Relaxed structures: amorphous W70B18Nb12

A learned potential made each cell by melting and quenching, and DFT then relaxed it at 0 K.

A cell of the glass, with its volume free (18 B, 12 Nb and 70 W atoms), relaxed in r2SCAN:
100
Lattice="11.3813 0 0 0 11.3813 0 0 0 11.3813" pbc="T T T"
W 11.218 6.415 0.204
B 8.392 0.484 0.425
B 1.707 2.458 0.38
W 10.798 9.184 0.533
B 7.494 3.731 0.789
W 8.672 7.522 0.797
W 2.436 8.873 0.822
W 1.098 0.224 0.908
W 6.46 1.728 1.009
B 4.771 6.766 0.958
W 6.849 5.822 1.127
Nb 4.922 4.114 1.311
W 7.599 10.042 1.288
W 9.236 2.438 1.367
W 1.853 4.451 1.422
W 3.454 1.767 1.477
B 2.792 10.777 2.01
Nb 5.068 10.75 1.968
W 10.206 0.121 2.077
Nb 10.136 4.99 2.062
B 10.41 7.442 2.251
W 1.23 6.998 2.395
W 0.872 2.332 2.615
Nb 5.99 8.146 2.709
W 3.637 6.348 2.853
W 7.825 0.669 3.003
W 0.774 9.428 3.122
W 7.558 3.738 3.194
W 9.305 9.233 3.17
W 8.379 6.696 3.414
W 5.447 1.877 3.528
W 3.451 9.043 3.512
W 3.435 3.47 3.668
W 9.994 2.583 3.917
W 2.966 0.403 4.02
W 1.116 4.849 4.027
W 5.862 5.606 3.956
B 9.555 4.785 4.343
Nb 0.16 0.184 4.514
W 10.826 6.886 4.487
W 5.934 10.661 4.534
B 4.502 7.235 4.876
B 9.036 8.187 5.214
B 1.908 9.934 5.182
W 1.423 2.613 5.307
W 2.122 7.479 5.282
W 8.967 10.859 5.306
W 6.721 8.209 5.446
B 8.618 3.578 5.488
W 7.417 1.527 5.654
Nb 6.146 3.807 5.825
W 3.403 5.047 5.802
W 11.129 9.226 5.811
W 4.252 1.551 6.034
Nb 8.365 5.959 6.012
B 5.787 6.072 6.14
W 4.019 9.839 6.112
W 10.704 4.391 6.325
W 10.135 1.812 6.388
B 7.175 10.342 6.463
W 1.707 0.376 6.801
B 5.783 11.323 6.876
W 11.194 6.881 7.227
W 4.495 7.371 7.278
W 8.801 8.92 7.334
W 1.844 9.034 7.504
W 1.966 3.472 7.615
W 8.146 3.564 7.775
W 10.747 11.038 7.846
W 8.157 0.346 8.071
W 6.009 1.9 8.131
W 4.71 4.265 8.053
B 9.595 5.285 8.203
W 2.46 6.209 8.234
W 7.013 6.257 8.208
B 10.986 8.868 8.2
Nb 6.231 9.292 8.304
B 3.617 2.207 8.387
W 3.935 11.286 8.399
Nb 10.607 2.639 8.739
W 0.321 5.177 9.201
Nb 9.386 7.372 9.422
W 3.666 8.756 9.471
W 1.835 1.511 9.738
W 0.908 7.819 9.82
W 1.224 10.388 9.786
W 4.983 6.359 9.947
W 6.356 4.108 10.169
W 8.729 10.008 10.163
W 8.127 2.121 10.264
W 2.979 3.938 10.306
W 4.722 1.995 10.389
B 7.346 6.432 10.438
W 6.21 11.166 10.383
W 8.953 4.844 10.489
W 10.356 0.508 10.559
Nb 6.128 8.453 11.132
W 3.595 10.974 11.142
Nb 11.183 3.358 11.173
W 2.778 6.389 11.313

A cell of the glass, with its volume free (18 B, 12 Nb and 70 W atoms), relaxed in r2SCAN:
100
Lattice="11.3925 0 0 0 11.3925 0 0 0 11.3925" pbc="T T T"
W 7.487 3.485 0.124
W 6.023 9.821 0.094
W 4.59 3.184 0.462
Nb 8.364 6.193 0.574
W 11.385 1.94 0.738
W 11.362 6.206 0.82
W 4.997 7.503 0.797
B 7.917 10.86 0.886
B 9.841 8.108 0.952
W 4.369 0.591 1.093
W 10.163 10.613 1.103
W 1.972 4.095 1.294
B 2.457 1.817 1.692
B 6.239 2.195 1.734
W 1.413 10.953 1.725
W 8.578 1.539 1.81
B 6.719 6.87 1.851
W 2.081 7.936 1.89
W 7.907 8.775 2.007
W 10.013 3.832 2.079
W 6.47 4.657 2.304
W 4.171 9.531 2.264
W 3.748 5.746 2.498
B 10.723 0.894 2.63
W 6.342 0.013 2.742
W 11.033 8.962 2.815
B 0.558 4.908 2.881
B 7.831 6.482 3.013
W 4.344 2.814 3.054
Nb 10.092 6.578 3.191
W 1.011 2.367 3.299
W 3.188 0.393 3.486
B 3.529 7.812 3.708
B 9.896 2.062 3.847
W 5.828 7.25 3.794
W 9.029 10.972 3.75
W 7.31 2.549 3.868
B 7.014 9.595 3.913
W 1.264 6.803 4.269
W 2.018 9.465 4.258
W 2.426 4.398 4.359
W 8.329 4.969 4.635
W 0.118 0.14 4.651
B 2.89 2.213 4.83
W 10.912 4.305 4.773
W 8.338 8.035 4.765
Nb 4.751 9.76 4.813
W 5.428 4.62 4.931
W 5.119 1.378 5.318
W 10.807 9.029 5.477
W 3.694 6.497 5.575
B 7.224 1.506 5.724
W 7.283 10.685 5.896
B 9.591 10.917 6.038
W 2.653 0.283 6.07
W 9.333 1.827 6.066
W 0.918 2.542 6.142
W 10.514 6.639 6.405
B 1.2 10.023 6.452
W 3.787 3.392 6.604
Nb 5.924 7.997 6.69
W 7.085 3.516 6.758
W 1.36 5.068 6.796
W 1.829 7.932 6.914
W 7.862 6.179 6.96
W 11.391 0.269 7.336
W 4.617 10.5 7.272
B 4.425 1.361 7.533
W 8.596 8.686 7.459
Nb 9.929 4.395 7.588
W 6.617 1.055 7.787
W 5.394 5.481 7.75
W 2.424 1.6 8.331
Nb 11.172 8.974 8.339
W 9.056 11.19 8.325
W 3.104 6.252 8.353
W 2.222 10.275 8.659
W 6.701 10.026 8.828
W 8.492 2.514 8.912
Nb 5.37 2.955 9.17
W 0.529 6.206 9.161
Nb 0.193 2.819 9.256
W 7.599 4.877 9.314
W 9.484 6.874 9.339
Nb 4.358 8.413 9.318
B 1.95 8.068 9.416
Nb 6.895 7.45 9.519
Nb 2.783 4.052 9.643
W 4.507 0.1 9.669
W 0.253 11.22 10.094
W 8.814 9.41 10.5
W 5.238 5.452 10.637
W 9.352 0.948 10.737
W 10.051 4.272 10.751
B 0.949 4.733 10.791
Nb 2.395 1.441 10.865
W 6.65 0.969 11.093
W 2.568 6.523 11.103
W 0.341 8.652 11.084
W 2.94 9.662 11.254

A cell of the glass, with its volume free (18 B, 12 Nb and 70 W atoms), relaxed in r2SCAN:
100
Lattice="11.4031 0 0 0 11.4031 0 0 0 11.4031" pbc="T T T"
W 2.691 4.939 0.01
W 7.216 4.561 0.256
B 8.989 0.885 0.448
W 1.167 9.168 0.582
B 5.787 11.005 0.607
W 0.609 6.53 0.712
W 3.802 9.81 0.754
B 0.677 4.123 0.929
W 6.479 8.75 1.059
W 1.81 0.211 1.186
B 8.629 9.449 1.418
B 6.176 6.35 1.632
B 6.206 3.011 1.659
Nb 8.433 7.039 1.699
W 3.974 7.267 1.673
W 4.655 1.252 1.835
W 2.377 2.746 1.87
W 10.14 4.964 1.937
W 8.394 2.476 2.021
W 11.177 2.255 2.119
W 10.29 10.947 2.123
W 7.565 11.301 2.136
W 4.634 4.607 2.192
B 0.862 10.072 2.633
Nb 1.749 5.32 2.915
W 5.234 10.194 2.94
W 7.138 4.704 3.03
Nb 11.181 7.887 2.954
Nb 2.702 9.031 3.475
Nb 6.105 7.497 3.668
W 1.646 0.542 3.849
Nb 8.639 9.196 3.777
Nb 6.234 2.039 3.891
W 9.444 3.555 4.089
W 3.459 2.967 4.186
W 8.695 6.336 4.289
W 3.905 6.18 4.362
W 9.283 0.849 4.595
W 0.749 2.913 4.61
B 5.348 4.254 4.598
W 0.039 9.885 4.739
W 11.234 5.462 4.849
W 4.201 0.302 4.874
Nb 6.729 10.649 5.052
W 1.716 7.412 5.558
W 7.356 3.56 5.709
Nb 4.701 8.776 5.734
W 10.3 7.711 5.879
W 7.426 7.948 6.243
W 2.478 10.309 6.247
Nb 2.761 4.658 6.253
W 5.784 5.846 6.284
W 0.189 0.561 6.434
W 9.253 10.137 6.368
W 2.631 1.675 6.516
W 9.988 2.913 6.543
W 4.969 2.914 6.601
B 3.704 6.832 6.601
W 8.783 5.512 6.733
W 7.291 1.109 6.936
B 0.837 2.938 6.903
B 9.52 0.846 7.227
B 2.989 8.329 7.314
Nb 0.089 5.072 7.44
W 0.547 9.06 7.521
B 6.699 4.371 7.772
B 4.331 9.616 7.791
W 4.536 0.359 7.912
W 6.934 9.95 7.978
Nb 2.252 6.407 8.439
W 4.996 7.641 8.355
W 9.023 8.216 8.609
W 2.424 3.377 8.692
B 9.804 6.004 8.746
W 10.182 10.654 8.736
W 11.146 2.293 8.812
W 7.287 6.259 8.845
W 1.596 0.337 8.86
W 8.72 3.907 8.939
W 4.73 4.944 8.862
W 6.007 2.556 9.017
B 6.439 0.354 9.327
W 8.623 1.227 9.335
W 2.677 9.479 9.303
W 0.165 7.554 9.629
B 7.011 8.311 9.875
B 0.522 9.894 9.894
W 5.261 9.796 10.017
W 0.055 4.796 10.125
W 4.05 0.767 10.518
W 3.086 7.37 10.704
W 7.922 10.426 10.785
W 1.361 2.396 10.917
W 9.262 6.127 10.86
W 5.663 6.646 10.918
W 10.981 0.278 11.056
W 9.793 2.975 11.234
W 4.666 3.312 11.215
W 10.06 8.874 11.272
W 6.822 1.594 11.382

A cell of the glass, with its volume free (18 B, 12 Nb and 70 W atoms), relaxed in r2SCAN:
100
Lattice="11.3898 0 0 0 11.3898 0 0 0 11.3898" pbc="T T T"
W 6.751 0.575 0.086
Nb 4.614 4.718 0.334
W 1.099 7.718 0.25
B 1.024 9.996 0.396
W 2.656 0.205 0.452
W 5.427 7.246 0.784
Nb 8.805 10.632 0.762
B 2.549 3.413 0.938
B 4.744 11.082 0.943
W 11.293 0.513 0.959
W 8.432 7.583 1.082
W 3.337 9.066 1.13
W 8.857 2.256 1.174
W 4.445 1.941 1.449
W 7.508 5.291 1.641
W 10.891 5.988 1.617
W 10.656 8.933 1.65
W 6.136 9.568 1.641
W 0.386 3.433 1.796
Nb 2.553 5.907 1.802
W 1.717 1.404 2.69
W 6.297 3.301 2.73
W 1.435 10.128 2.745
B 10.582 10.771 2.9
Nb 6.825 0.627 2.967
W 6.835 7.499 3.148
Nb 3.191 3.586 3.241
Nb 9.423 4.075 3.163
W 4.085 11.082 3.199
W 5.061 5.63 3.279
W 8.47 9.635 3.255
W 1.123 7.606 3.381
Nb 9.584 1.247 3.545
B 4.862 1.831 3.808
W 9.605 6.867 3.798
Nb 3.906 8.15 3.872
W 0.638 5.269 4.212
B 2.933 5.913 4.263
W 7.381 5.287 4.645
W 10.611 9.244 4.625
W 6.055 9.705 4.561
W 0.462 2.792 4.695
W 0.255 0.189 4.915
W 2.97 1.244 5.146
B 5.857 7.353 5.161
W 7.655 2.642 5.405
W 5.148 3.5 5.428
W 2.04 9.648 5.366
B 4.107 10.313 5.509
W 8.019 11.139 5.591
W 7.931 8.151 5.657
W 5.48 0.693 5.858
W 2.622 4.11 5.891
W 9.763 4.261 6.039
W 2.079 6.972 6.114
B 8.897 6.253 6.193
W 4.604 6.003 6.321
W 10.869 7.206 6.318
Nb 9.742 1.347 6.849
B 6.1 7.567 6.934
W 1.044 1.8 7.113
W 9.631 9.789 7.12
B 7.33 1.252 7.241
B 6.103 2.521 7.178
W 0.72 4.829 7.331
W 7.18 5.38 7.278
W 3.679 2.303 7.622
W 6.034 9.753 7.626
W 3.358 10.971 7.602
W 0.735 9.902 7.65
W 3.652 8.347 7.781
W 8.19 7.849 8.262
W 9.802 5.637 8.404
B 10.46 8.068 8.418
W 8.061 3.075 8.497
W 3.103 5.297 8.541
B 10.521 0.002 8.56
W 5.441 4.1 8.748
B 1.836 3.229 8.797
W 5.622 1.058 8.86
W 10.881 3.12 8.895
W 1.075 7.269 8.859
Nb 8.006 11.036 8.898
W 5.53 7.062 9.076
Nb 1.093 0.908 9.639
B 3.443 0.437 9.673
W 2.227 9.612 9.868
W 10.749 9.749 10.103
W 9.554 1.282 10.226
W 7.398 5.693 10.178
W 4.848 9.94 10.208
W 3.553 2.733 10.308
W 3.3 7.092 10.484
W 10.089 7.135 10.536
W 7.232 8.863 10.528
W 1.307 4.5 10.692
B 4.633 0.789 10.896
W 6.881 3.14 10.928
Nb 9.586 4.359 11.06
B 11.101 2.546 11.223

A cell of the glass, with its volume free (18 B, 12 Nb and 70 W atoms), relaxed in r2SCAN:
100
Lattice="11.3928 0 0 0 11.3928 0 0 0 11.3928" pbc="T T T"
B 9.076 1.494 0.14
W 5.648 9.32 0.055
W 4.519 1.459 0.635
W 8.352 10.599 0.592
W 10.636 8.04 0.686
B 10.595 10.296 0.655
Nb 2.393 8.2 0.759
W 7.126 5.122 0.956
B 2.228 4.163 1.244
W 0.406 5.53 1.473
B 6.741 7.544 1.516
W 1.868 1.771 1.551
Nb 7.37 2.065 1.651
W 4.379 3.875 1.764
W 9.371 3.945 1.788
W 10.295 0.903 1.913
W 0.953 10.276 2.027
W 3.5 10.683 1.982
W 6.047 11.137 2.014
W 8.856 6.752 2.316
B 11.278 3.001 2.436
W 4.743 8.413 2.374
W 3.04 6.269 2.575
W 9.867 9.624 2.752
B 8.266 0.032 2.856
W 5.907 6.122 3.101
W 1.878 3.746 3.325
W 0.453 7.419 3.27
Nb 7.253 9.119 3.48
W 9.146 2.27 3.811
W 6.117 3.313 3.758
B 2.25 11.095 3.822
W 3.774 1.698 3.9
W 0.606 1.389 4.053
W 2.592 8.745 4.144
W 10.916 4.637 4.223
W 8.239 4.912 4.261
B 7.539 6.992 4.342
W 4.534 10.465 4.421
W 6.691 0.684 4.459
W 3.967 4.75 4.541
W 9.648 7.791 4.669
W 0.215 10.145 4.703
W 9.182 11.135 4.971
W 5.444 7.845 5.146
W 1.632 5.816 5.372
W 7.661 2.625 5.934
W 2.162 0.015 6.038
W 1.846 2.985 5.952
Nb 10.557 2.177 6.401
W 4.806 2.995 6.365
W 6.135 5.217 6.368
B 0.095 4.353 6.526
W 6.65 9.746 6.503
W 7.786 7.23 6.616
Nb 1.297 8.42 6.604
W 5.015 0.473 6.697
B 3.253 4.575 6.746
W 9.038 4.701 6.722
Nb 3.651 6.789 6.801
Nb 10.884 6.564 6.918
W 9.407 9.197 6.941
W 3.86 9.431 6.923
B 3.153 1.624 7.249
W 8.168 0.486 7.405
Nb 11.105 10.969 7.598
B 8.897 2.746 7.907
B 3.023 3.253 7.982
B 3.124 0.076 8.204
W 1.693 5.164 8.277
B 11.125 8.561 8.289
W 6.697 2.848 8.382
B 6.259 0.511 8.507
Nb 1.273 1.609 8.572
W 5.882 7.669 8.566
Nb 10.575 4.187 8.845
Nb 4.518 4.959 8.775
W 9.307 7.205 8.947
W 1.654 9.788 8.966
W 4.367 1.783 9.14
W 7.623 9.913 9.226
W 4.908 10.299 9.156
W 9.734 1.309 9.314
W 7.239 5.534 9.36
W 3.303 7.714 9.357
W 0.585 7.12 9.883
W 10.142 9.641 9.921
W 6.92 0.877 10.539
W 8.334 3.338 10.485
B 0.701 4.883 10.503
W 2.411 3.076 10.571
Nb 2.914 11.196 10.736
W 5.55 3.6 10.821
W 0.265 0.43 10.887
W 7.871 7.76 11.026
W 2.776 5.631 11.102
W 9.74 5.564 11.083
B 0.704 9.568 11.152
W 11.095 2.916 11.352
W 5.218 6.599 11.353

A cell of the glass, with its volume free (18 B, 12 Nb and 70 W atoms), relaxed in r2SCAN:
100
Lattice="11.4005 0 0 0 11.4005 0 0 0 11.4005" pbc="T T T"
B 2.59 2.348 0.004
B 1.561 10.545 0.007
W 9.31 3.811 0.333
W 0.486 2.048 0.444
Nb 6.268 7.753 0.417
W 8.935 8.577 0.493
B 1.247 6.948 0.557
W 5.052 5.11 0.837
W 4.871 1.473 0.983
W 7.437 1.873 1.108
W 6.759 10.604 1.105
W 2.175 8.973 1.491
W 2.467 0.54 1.584
Nb 8.383 5.918 1.643
W 0.099 4.686 1.737
W 3.095 3.493 1.826
Nb 11.153 10.305 1.948
W 11.122 7.454 2.198
W 9.96 2.03 2.26
W 2.375 6.068 2.299
W 4.688 7.602 2.426
B 0.517 0.99 2.501
W 5.628 3.313 2.83
W 4.336 10.442 2.839
W 8.695 11.09 2.785
B 4.378 5.2 2.974
Nb 8.071 8.325 3.044
B 6.638 10.095 3.337
W 8.083 3.598 3.381
W 1.243 2.78 3.55
W 6.368 0.832 3.736
W 6.431 5.859 3.894
W 1.64 10.982 3.941
W 3.84 1.52 4.001
W 9.441 6.107 4.013
W 2.254 8.472 4.105
W 10.681 0.654 4.404
W 0.717 5.972 4.425
W 10.365 3.668 4.608
W 3.402 4.048 4.75
W 3.808 6.591 4.66
W 5.52 8.768 4.743
Nb 10.65 8.965 4.789
W 8.494 1.815 5.31
W 8.049 10.332 5.291
W 7.904 7.531 5.614
W 3.871 10.802 5.617
Nb 5.849 3.23 5.889
B 0.886 7.847 5.908
B 1.489 9.546 5.938
W 1.801 1.543 5.956
B 0.365 10.972 6.032
W 8.089 4.767 6.072
B 9.982 10.792 6.286
W 0.755 3.876 6.494
W 10.464 6.388 6.547
W 6.224 0.569 6.597
W 2.127 6.171 6.552
B 9.665 3.342 6.659
Nb 5.404 6.185 6.698
W 3.408 8.581 6.954
W 6.484 9.207 7.144
Nb 10.8 1.472 7.284
W 9.374 8.804 7.55
W 3.397 4.01 7.654
B 10.999 10.44 7.669
W 3.981 1.504 7.767
W 1.844 10.929 7.751
W 7.885 2.411 7.873
B 6.925 4.475 8.031
W 7.776 6.743 8.098
W 0.588 8.161 8.165
W 8.703 11.227 8.234
B 5.628 3.155 8.343
W 4.585 10.488 8.521
Nb 9.595 4.404 8.688
W 0.724 5.334 8.738
W 3.077 6.55 8.825
W 1.335 2.554 9.093
W 5.186 8.024 9.174
W 5.332 5.356 9.581
B 9.237 7.873 9.68
B 9.635 9.622 9.746
Nb 6.254 0.865 9.806
W 2.452 9.146 9.791
W 7.339 9.429 9.807
W 0.05 11.203 9.768
W 9.709 1.99 10.01
W 4.187 3.063 10.141
W 2.92 0.571 10.173
B 1.348 7.016 10.19
W 7.086 3.387 10.279
B 11.298 3.863 10.445
W 7.877 6.059 10.498
Nb 10.603 6.207 10.949
W 11.395 8.802 10.981
W 2.026 4.722 11.067
W 3.558 7.113 11.314
W 9.165 11.18 11.289
Nb 4.475 9.998 11.385
